Relaxed surfaces of AgLi3 (Fm-3m)

Miller indices refer to the conventional cell with roughly a = 6.5 Å. A slab's termination, or an adsorbate's site, needn't be the most stable one. Unless it was free, the lattice is the bulk crystal's, which may come from another functional.

A (110) slab (4 Ag and 12 Li atoms), relaxed in r2SCAN:
16
Lattice="4.5558 0 0 0 6.4429 0 0 0 21.2337" pbc="T T F"
Li 2.278 1.514 6.914
Li 2.278 4.928 6.914
Ag 0 0 7.516
Li 0 3.221 7.5
Li 2.278 0 9.241
Ag 2.278 3.221 9.201
Li 0 1.606 9.684
Li 0 4.837 9.684
Li 2.278 1.616 11.549
Li 2.278 4.827 11.549
Ag 0 0 12.032
Li 0 3.221 11.992
Li 2.278 0 13.734
Ag 2.278 3.221 13.718
Li 0 1.707 14.32
Li 0 4.736 14.32

A (110) slab with H added as an adsorbate (8 Ag, 1 H and 24 Li atoms), relaxed in r2SCAN with the first 16 atoms held:
33
Lattice="4.5558 6.4429 0 -4.5558 6.4429 0 0 0 21.2337" pbc="T T F"
Li -2.278 4.928 5.664
Li 2.278 4.928 5.664
Li -2.278 7.957 5.664
Li 2.278 7.957 5.664
Li 0 3.221 6.25
Li 0 9.664 6.25
Ag 0 0 6.266
Ag 0 6.443 6.266
Ag -2.278 3.221 7.951
Ag 2.278 3.221 7.951
Li -2.278 6.443 7.991
Li 2.278 6.443 7.991
Li 0 1.606 8.434
Li 0 4.837 8.434
Li 0 8.049 8.434
Li 0 11.28 8.434
Li -2.391 4.846 10.372
Li 2.384 4.85 10.373
Li -2.391 8.04 10.372
Li 2.384 8.035 10.373
Ag -0.006 6.443 10.503
Ag -4.555 6.443 10.702
Li -0.005 3.477 10.878
Li -0.005 9.409 10.878
Ag 2.271 3.225 12.563
Ag 2.271 9.661 12.563
Li -1.706 6.443 12.68
Li 1.683 6.443 12.687
Li -0.004 1.581 12.924
Li -0.004 11.305 12.924
Li -0.012 4.564 13.646
Li -0.012 8.322 13.646
H -0.011 6.443 13.721

A (110) slab (8 Ag and 24 Li atoms), relaxed in r2SCAN with the first 16 atoms held:
32
Lattice="4.5558 6.4429 0 -4.5558 6.4429 0 0 0 21.2337" pbc="T T F"
Li -2.278 4.928 5.664
Li 2.278 4.928 5.664
Li -2.278 7.957 5.664
Li 2.278 7.957 5.664
Li 0 3.221 6.25
Li 0 9.664 6.25
Ag 0 0 6.266
Ag 0 6.443 6.266
Ag -2.278 3.221 7.951
Ag 2.278 3.221 7.951
Li -2.278 6.443 7.991
Li 2.278 6.443 7.991
Li 0 1.606 8.434
Li 0 4.837 8.434
Li 0 8.049 8.434
Li 0 11.28 8.434
Li -2.279 4.824 10.311
Li 2.278 4.825 10.31
Li -2.279 8.061 10.311
Li 2.278 8.06 10.311
Li -0.001 3.221 10.769
Ag -0.001 6.443 10.804
Ag 4.555 6.443 10.802
Li 0 9.663 10.769
Ag 2.277 3.223 12.486
Li -2.279 6.442 12.506
Li 2.277 6.441 12.507
Ag 2.277 9.663 12.486
Li 0 1.707 13.102
Li -0.002 4.736 13.103
Li -0.002 8.15 13.104
Li 0 11.179 13.101
